Relaxed structures: Fm-3m Ag(111) on P63/mcm Y5Si3(0001)

9 cells of Ag(111) on 1 of Y5Si3(0001), with [1-10] along [11-20]; the film is strained by −2.6% and −2.6% in the plane and +2.2% along its normal. The learned potential PET-MAD placed the film on the substrate, for up to three pairs of terminations. DFT then relaxed up to 6 Å on each side of the interface, with the rest of the substrate held and the rest of the film rigid, and the same atoms of each slab alone.

The interface (45 Ag, 12 Si and 20 Y atoms), relaxed in r2SCAN+rVV10:
77
Lattice="8.4368 0 0 -4.2184 7.3065 0 0 0 35.84" pbc="T T F"
Y 1.134 1.966 6.538
Y -3.084 5.344 6.535
Y 1.949 7.305 6.537
Si 3.157 -0.001 6.62
Si 6.857 2.733 6.621
Si 2.64 4.569 6.625
Y 4.22 2.434 7.866
Y -0.001 4.87 7.865
Si 5.141 0.001 9.55
Si 1.652 2.855 9.546
Si -2.567 4.451 9.549
Y 2.092 0 9.57
Y -1.044 1.811 9.571
Y 3.173 5.497 9.569
Y 4.218 2.435 11.137
Y 0 4.871 11.137
Y 1.047 1.785 12.727
Si -1.659 2.884 12.719
Si 2.575 4.441 12.726
Y -3.172 5.535 12.725
Si 3.348 0.002 12.808
Y 6.384 0.003 12.759
Y 4.238 2.525 14.321
Y 0.018 4.792 14.322
Si 5.078 0.011 15.639
Y 2.047 0.002 15.93
Si -2.488 4.357 15.924
Y -1.004 1.785 16.036
Si 1.705 2.952 15.956
Y 3.239 5.523 16.008
Y 4.259 2.232 17.47
Y 0.089 5.15 17.463
Ag 5.494 4.907 18.499
Ag 1.222 2.381 18.601
Ag 3.959 7.263 18.677
Ag -1.522 7.264 19.201
Ag 6.739 2.413 19.276
Ag 2.71 4.747 19.509
Ag 1.262 7.2 19.63
Ag -0.249 4.609 20.078
Ag 3.892 2.307 20.155
Ag -3.011 6.101 21.259
Ag -0.164 1.355 21.409
Ag 2.677 6.286 22.029
Ag 5.475 1.351 22.148
Ag 1.28 3.735 22.109
Ag 2.474 1.221 22.165
Ag -1.628 3.752 22.192
Ag 4.046 3.907 22.229
Ag -0.2 6.261 22.166
Ag 1.173 0.558 24.485
Ag 3.985 0.558 24.485
Ag 6.797 0.558 24.485
Ag -0.234 2.993 24.485
Ag 2.579 2.993 24.485
Ag 5.391 2.993 24.485
Ag -1.64 5.429 24.485
Ag 1.173 5.429 24.485
Ag 3.985 5.429 24.485
Ag 1.174 2.176 26.885
Ag 3.986 2.176 26.885
Ag 6.798 2.176 26.885
Ag -0.232 4.612 26.885
Ag 2.58 4.612 26.885
Ag 5.392 4.612 26.885
Ag -1.639 7.047 26.885
Ag 1.174 7.047 26.885
Ag 3.986 7.047 26.885
Ag -0.232 1.367 29.3
Ag 2.58 1.367 29.3
Ag 5.392 1.367 29.3
Ag -1.638 3.803 29.3
Ag 1.174 3.803 29.3
Ag 3.986 3.803 29.3
Ag -3.045 6.239 29.3
Ag -0.232 6.239 29.3
Ag 2.58 6.239 29.3

The slab of P63/mcm Y5Si3(0001) alone (12 Si and 20 Y atoms), relaxed in r2SCAN+rVV10:
32
Lattice="8.4368 0 0 -4.2184 7.3065 0 0 0 24" pbc="T T F"
Y 1.134 1.966 6.529
Y -3.084 5.344 6.527
Y 1.949 7.305 6.529
Si 3.157 -0.001 6.611
Si 6.857 2.733 6.612
Si 2.64 4.569 6.616
Y 4.22 2.434 7.857
Y -0.001 4.87 7.856
Si 5.141 0.001 9.541
Si 1.652 2.855 9.538
Si -2.567 4.451 9.54
Y 2.092 0 9.561
Y -1.044 1.811 9.562
Y 3.173 5.497 9.561
Y 4.218 2.435 11.128
Y 0 4.871 11.128
Y 6.367 0.006 12.663
Y 1.045 1.808 12.671
Si 2.574 4.456 12.747
Y -3.176 5.516 12.661
Si 3.316 0.003 12.761
Si -1.653 2.872 12.76
Y 4.228 2.444 14.351
Y 0.003 4.882 14.351
Y 2.131 0.008 15.716
Y -1.058 1.85 15.717
Y 3.148 5.45 15.685
Si 1.675 2.901 16.099
Si 5.892 4.403 16.064
Si 0.868 7.304 16.059
Y 4.249 2.398 17.502
Y -0.045 4.884 17.502

The strained slab of Fm-3m Ag(111) alone (45 Ag atoms), relaxed in r2SCAN+rVV10:
45
Lattice="8.4368 0 0 -4.2184 7.3065 0 0 0 23.04" pbc="T T F"
Ag 1.251 2.164 6.708
Ag 4.062 2.164 6.709
Ag 6.875 2.165 6.713
Ag -0.156 4.6 6.711
Ag 2.655 4.6 6.706
Ag 5.47 4.6 6.712
Ag -1.562 7.033 6.708
Ag 1.252 7.036 6.713
Ag 4.064 7.033 6.699
Ag -0.157 1.356 9.13
Ag 2.655 1.357 9.13
Ag 5.468 1.355 9.131
Ag -1.565 3.79 9.132
Ag 1.247 3.791 9.129
Ag 4.061 3.791 9.13
Ag -2.972 6.228 9.129
Ag -0.159 6.227 9.132
Ag 2.655 6.226 9.129
Ag 1.248 0.54 11.527
Ag 4.06 0.54 11.527
Ag 6.872 0.54 11.527
Ag -0.158 2.976 11.527
Ag 2.654 2.976 11.527
Ag 5.466 2.976 11.527
Ag -1.564 5.411 11.527
Ag 1.248 5.411 11.527
Ag 4.06 5.411 11.527
Ag 1.249 2.159 13.926
Ag 4.061 2.159 13.926
Ag 6.874 2.159 13.926
Ag -0.157 4.595 13.926
Ag 2.655 4.595 13.926
Ag 5.468 4.595 13.926
Ag -1.563 7.03 13.926
Ag 1.249 7.03 13.926
Ag 4.061 7.03 13.926
Ag -0.157 1.35 16.341
Ag 2.655 1.35 16.341
Ag 5.468 1.35 16.341
Ag -1.563 3.786 16.341
Ag 1.249 3.786 16.341
Ag 4.062 3.786 16.341
Ag -2.969 6.221 16.341
Ag -0.157 6.221 16.341
Ag 2.656 6.221 16.341

The interface (45 Ag, 12 Si and 20 Y atoms), relaxed in r2SCAN+rVV10:
77
Lattice="8.4368 0 0 -4.2184 7.3065 0 0 0 35.84" pbc="T T F"
Y 4.214 2.443 6.502
Y -0.003 4.863 6.502
Si 6.734 2.942 7.963
Si 2.519 4.362 7.966
Si -0.821 7.302 7.959
Y 6.372 0 8.201
Y 1.031 1.79 8.207
Y -3.186 5.518 8.216
Y 4.217 2.433 9.641
Y 0.006 4.868 9.641
Si 5.135 0.001 11.202
Si 1.654 2.859 11.203
Si -2.564 4.447 11.2
Y -1.032 1.788 11.26
Y 3.186 5.518 11.263
Y -2.151 7.306 11.261
Y 4.218 2.435 12.824
Y 0 4.871 12.824
Y 1.048 1.809 14.337
Si 3.327 0.003 14.391
Y 6.354 0.001 14.366
Si -1.663 2.882 14.391
Si 2.561 4.43 14.398
Y 5.255 5.499 14.37
Y 0.005 4.868 16.141
Y 4.207 2.421 16.168
Y 2.121 0 17.282
Y -1.056 1.845 17.279
Y 3.152 5.456 17.29
Si 1.619 2.849 17.404
Si -2.557 4.465 17.372
Si 0.937 7.285 17.417
Ag 5.587 3.193 19.648
Ag 4.124 0.807 19.693
Ag -0.028 3.259 19.746
Ag 2.796 3.271 19.683
Ag -1.454 5.643 19.735
Ag 1.319 5.671 19.714
Ag 6.948 0.702 19.885
Ag 1.282 0.863 19.892
Ag 4.259 5.683 19.93
Ag 4.131 2.451 22.119
Ag 6.942 2.451 22.136
Ag 2.722 0.01 22.155
Ag 5.507 0.012 22.234
Ag 1.318 2.469 22.235
Ag -0.091 4.887 22.171
Ag 2.708 4.882 22.151
Ag 8.339 0.015 22.277
Ag 5.549 4.864 22.253
Ag -0.135 1.658 24.58
Ag 2.677 1.658 24.58
Ag 5.489 1.658 24.58
Ag -1.541 4.094 24.58
Ag 1.271 4.094 24.58
Ag 4.083 4.094 24.58
Ag -2.947 6.529 24.58
Ag -0.135 6.529 24.58
Ag 2.677 6.529 24.58
Ag 1.272 0.842 26.98
Ag 4.085 0.842 26.98
Ag 6.897 0.842 26.98
Ag -0.134 3.277 26.98
Ag 2.678 3.277 26.98
Ag 5.491 3.277 26.98
Ag -1.54 5.712 26.98
Ag 1.272 5.712 26.98
Ag 4.085 5.712 26.98
Ag 2.678 0.032 29.395
Ag 5.491 0.032 29.395
Ag 8.303 0.032 29.395
Ag 1.272 2.468 29.395
Ag 4.085 2.468 29.395
Ag 6.897 2.468 29.395
Ag -0.134 4.903 29.395
Ag 2.678 4.903 29.395
Ag 5.491 4.903 29.395

The slab of P63/mcm Y5Si3(0001) alone (12 Si and 20 Y atoms), relaxed in r2SCAN+rVV10:
32
Lattice="8.4368 0 0 -4.2184 7.3065 0 0 0 24" pbc="T T F"
Y 4.214 2.443 6.537
Y -0.003 4.863 6.537
Si 6.734 2.942 7.998
Si 2.519 4.362 8.001
Si -0.821 7.302 7.994
Y 6.372 0 8.237
Y 1.031 1.79 8.242
Y -3.186 5.518 8.251
Y 4.217 2.433 9.676
Y 0.006 4.868 9.676
Si 5.135 0.001 11.238
Si 1.654 2.859 11.238
Si -2.564 4.447 11.235
Y -1.032 1.788 11.295
Y 3.186 5.518 11.298
Y -2.151 7.306 11.297
Y 4.218 2.435 12.86
Y 0 4.871 12.86
Si 3.33 0.005 14.44
Y 1.038 1.797 14.449
Si -1.66 2.886 14.44
Si 2.551 4.418 14.46
Y 5.251 5.508 14.471
Y 2.146 7.301 14.47
Y 4.229 2.429 16.181
Y -0.011 4.877 16.181
Si 1.592 2.757 17.381
Si 5.806 4.548 17.42
Si 1.036 7.302 17.42
Y 2.242 0.001 17.493
Y -1.119 1.941 17.492
Y 3.095 5.359 17.497

The interface (45 Ag, 12 Si and 20 Y atoms), relaxed in r2SCAN+rVV10:
77
Lattice="8.4368 0 0 -4.2184 7.3065 0 0 0 38.4" pbc="T T F"
Y 4.219 2.435 7.359
Si 3.308 0.134 8.822
Si 6.665 2.792 8.82
Si 2.684 4.371 8.816
Y 1.001 1.861 8.963
Y -3.102 5.506 8.962
Y 2.105 7.242 8.96
Y 0.001 4.868 10.214
Y 4.218 2.435 10.462
Si 1.621 2.872 11.925
Si -2.537 4.468 11.922
Si 0.923 7.272 11.923
Y 2.071 0.002 11.976
Y 7.4 1.791 11.977
Y 3.185 5.513 11.978
Y 4.218 2.435 13.532
Y 0 4.871 13.532
Si 3.332 0.013 15.129
Y 1.039 1.795 15.128
Si 6.748 2.863 15.123
Si 2.58 4.419 15.132
Y 5.244 5.51 15.154
Y 2.162 7.301 15.166
Y -0.013 4.862 16.604
Y 4.218 2.419 16.826
Si 1.606 2.895 18.111
Si -2.509 4.437 18.159
Si 0.878 7.232 18.165
Y 2.097 0.059 18.399
Y 7.325 1.79 18.405
Y 3.221 5.404 18.42
Y 0.008 4.84 19.536
Ag 4.313 2.399 20.267
Ag 1.463 2.371 20.773
Ag 1.532 7.269 20.796
Ag -2.791 4.862 20.881
Ag -4.144 7.289 21.101
Ag -1.376 2.48 21.419
Ag 2.835 4.729 21.43
Ag -1.242 7.302 21.404
Ag 0.085 4.89 22.076
Ag 2.806 1.681 23.624
Ag 0.032 1.638 23.723
Ag 5.605 1.62 23.656
Ag 4.258 4.072 23.725
Ag -2.82 6.496 23.679
Ag 2.797 6.537 23.66
Ag -1.483 4.022 23.956
Ag 1.512 4.028 24.007
Ag -0.01 6.625 23.989
Ag 1.392 0.854 26.204
Ag 4.204 0.854 26.204
Ag 7.016 0.854 26.204
Ag -0.015 3.289 26.204
Ag 2.798 3.289 26.204
Ag 5.61 3.289 26.204
Ag -1.421 5.725 26.204
Ag 1.392 5.725 26.204
Ag 4.204 5.725 26.204
Ag -0.013 0.037 28.604
Ag 2.799 0.037 28.604
Ag 5.611 0.037 28.604
Ag -1.42 2.473 28.604
Ag 1.393 2.473 28.604
Ag 4.205 2.473 28.604
Ag -2.826 4.908 28.604
Ag -0.013 4.908 28.604
Ag 2.799 4.908 28.604
Ag -0.013 1.663 31.019
Ag 2.799 1.663 31.019
Ag 5.611 1.663 31.019
Ag -1.419 4.099 31.019
Ag 1.393 4.099 31.019
Ag 4.205 4.099 31.019
Ag -2.826 6.535 31.019
Ag -0.013 6.535 31.019
Ag 2.799 6.535 31.019

The slab of P63/mcm Y5Si3(0001) alone (12 Si and 20 Y atoms), relaxed in r2SCAN+rVV10:
32
Lattice="8.4368 0 0 -4.2184 7.3065 0 0 0 25.6" pbc="T T F"
Y 4.219 2.435 6.628
Si 3.308 0.134 8.091
Si 6.665 2.792 8.089
Si 2.684 4.371 8.085
Y 1.001 1.861 8.232
Y -3.102 5.506 8.231
Y 2.105 7.242 8.229
Y 0.001 4.868 9.483
Y 4.218 2.435 9.731
Y 2.071 0.002 11.245
Y 7.4 1.791 11.246
Si 1.621 2.872 11.194
Si -2.537 4.468 11.191
Y 3.185 5.513 11.247
Si 0.923 7.272 11.192
Y 4.218 2.435 12.801
Y 0 4.871 12.801
Si 3.316 0.022 14.419
Y 6.358 0 14.356
Y 1.038 1.807 14.358
Si 6.751 2.862 14.411
Si 2.594 4.438 14.406
Y -3.173 5.513 14.361
Y 0 4.867 15.895
Y 4.218 2.439 16.114
Y 2.146 0.067 17.373
Y 7.305 1.826 17.378
Y 3.191 5.422 17.362
Si 1.528 2.916 17.594
Si -2.463 4.524 17.564
Si 0.92 7.184 17.56
Y -0.011 4.879 19.029
